Relaxed surfaces of NiPt2Sn6 (P-3m1)

Miller indices refer to the conventional cell with roughly a = 4.5 Å, c = 11.1 Å. A slab's termination, or an adsorbate's site, needn't be the most stable one. Unless it was free, the lattice is the bulk crystal's, which may come from another functional.

A (01-11) slab (2 Ni, 4 Pt and 12 Sn atoms), relaxed in RPBE:
18
Lattice="4.6189 0 0 -2.3094 11.9801 0 0 0 19.9932" pbc="T T F"
Sn 2.305 6.66 7.129
Sn -0.004 10.73 7.097
Sn -0.003 2.578 7.206
Pt -0.007 8.011 8.231
Ni -0.005 0.041 8.281
Pt 2.303 3.961 8.284
Sn 2.304 9.439 8.893
Sn 2.306 1.233 8.992
Sn -0.004 5.32 8.979
Sn 0.003 0.102 11.001
Sn 0.004 7.996 11.014
Sn 2.314 3.877 11.1
Ni 2.314 1.295 11.712
Pt 2.316 9.355 11.71
Pt 0.007 5.305 11.762
Sn 0.003 10.737 12.788
Sn 0.004 2.585 12.897
Sn 2.314 6.656 12.864

A (01-11) slab with C added as an adsorbate (1 C, 4 Ni, 8 Pt and 24 Sn atoms), relaxed in RPBE with the first 18 atoms held:
37
Lattice="9.2378 0 0 -2.3094 11.9801 0 0 0 19.9932" pbc="T T F"
Sn -0.004 10.73 5.847
Sn 4.615 10.73 5.847
Sn 2.305 6.66 5.879
Sn 6.924 6.66 5.879
Sn -0.003 2.578 5.956
Sn 4.615 2.578 5.956
Ni -0.005 0.041 7.031
Ni 4.614 0.041 7.031
Pt 2.303 3.961 7.034
Pt 6.922 3.961 7.034
Pt -0.007 8.011 6.981
Pt 4.611 8.011 6.981
Sn 2.304 9.439 7.643
Sn 6.923 9.439 7.643
Sn 2.306 1.233 7.742
Sn 6.925 1.233 7.742
Sn -0.004 5.32 7.729
Sn 4.614 5.32 7.729
Sn -0.01 0.059 9.743
Sn 4.64 0.091 9.736
Sn 2.302 3.894 9.804
Sn 0.005 8.011 9.776
Sn 4.594 8.009 9.771
Sn 6.922 3.841 9.891
Ni 2.315 1.295 10.333
Ni 6.939 1.244 10.49
Pt 0.022 5.3 10.522
Pt 4.58 5.311 10.525
Pt 6.915 9.346 10.488
Pt 2.301 9.398 10.499
Sn 6.921 6.636 11.551
Sn 2.302 6.664 11.622
Sn 4.619 10.751 11.611
Sn 0.005 10.856 11.811
Sn 0.199 2.461 11.863
Sn 4.415 2.479 11.866
C 2.301 1.288 12.164

A (01-11) slab (4 Ni, 8 Pt and 24 Sn atoms), relaxed in RPBE with the first 18 atoms held:
36
Lattice="9.2378 0 0 -2.3094 11.9801 0 0 0 19.9932" pbc="T T F"
Sn -0.004 10.73 5.847
Sn 4.615 10.73 5.847
Sn 2.305 6.66 5.879
Sn 6.924 6.66 5.879
Sn -0.003 2.578 5.956
Sn 4.615 2.578 5.956
Ni -0.005 0.041 7.031
Ni 4.614 0.041 7.031
Pt 2.303 3.961 7.034
Pt 6.922 3.961 7.034
Pt -0.007 8.011 6.981
Pt 4.611 8.011 6.981
Sn 2.304 9.439 7.643
Sn 6.923 9.439 7.643
Sn 2.306 1.233 7.742
Sn 6.925 1.233 7.742
Sn -0.004 5.32 7.729
Sn 4.614 5.32 7.729
Sn 0 0.114 9.737
Sn 4.619 0.114 9.738
Sn 2.311 3.893 9.848
Sn 6.929 3.892 9.847
Sn 0.003 7.999 9.761
Sn 4.621 8 9.761
Ni 2.309 1.318 10.463
Ni 6.928 1.318 10.463
Pt 0 5.323 10.511
Pt 4.62 5.324 10.511
Pt 2.312 9.372 10.463
Pt 6.931 9.372 10.463
Sn 0 10.76 11.497
Sn 4.619 10.759 11.497
Sn -0.002 2.605 11.626
Sn 4.617 2.605 11.627
Sn 2.311 6.674 11.61
Sn 6.93 6.674 11.61

A (01-11) slab with CH3 added as an adsorbate (1 C, 3 H, 4 Ni, 8 Pt and 24 Sn atoms), relaxed in RPBE with the first 18 atoms held:
40
Lattice="9.2378 0 0 -2.3094 11.9801 0 0 0 19.9932" pbc="T T F"
Sn -0.004 10.73 5.847
Sn 4.615 10.73 5.847
Sn 2.305 6.66 5.879
Sn 6.924 6.66 5.879
Sn -0.003 2.578 5.956
Sn 4.615 2.578 5.956
Ni -0.005 0.041 7.031
Ni 4.614 0.041 7.031
Pt 2.303 3.961 7.034
Pt 6.922 3.961 7.034
Pt -0.007 8.011 6.981
Pt 4.611 8.011 6.981
Sn 2.304 9.439 7.643
Sn 6.923 9.439 7.643
Sn 2.306 1.233 7.742
Sn 6.925 1.233 7.742
Sn -0.004 5.32 7.729
Sn 4.614 5.32 7.729
Sn -0.019 0.115 9.743
Sn 4.635 0.112 9.741
Sn 2.314 3.865 9.844
Sn 6.924 3.876 9.847
Sn -0.001 7.97 9.764
Sn 4.622 7.99 9.75
Ni 2.308 1.292 10.46
Ni 6.926 1.319 10.486
Pt 0.002 5.283 10.517
Pt 4.616 5.312 10.513
Pt 2.315 9.359 10.466
Pt 6.923 9.364 10.466
Sn -0.002 10.74 11.456
Sn 4.616 10.743 11.505
Sn -0.004 2.591 11.638
Sn 4.616 2.596 11.642
Sn 2.311 6.663 11.596
Sn 6.927 6.663 11.601
C 0.002 10.589 13.668
H 0.014 9.528 13.942
H -0.904 11.071 14.054
H 0.897 11.091 14.054
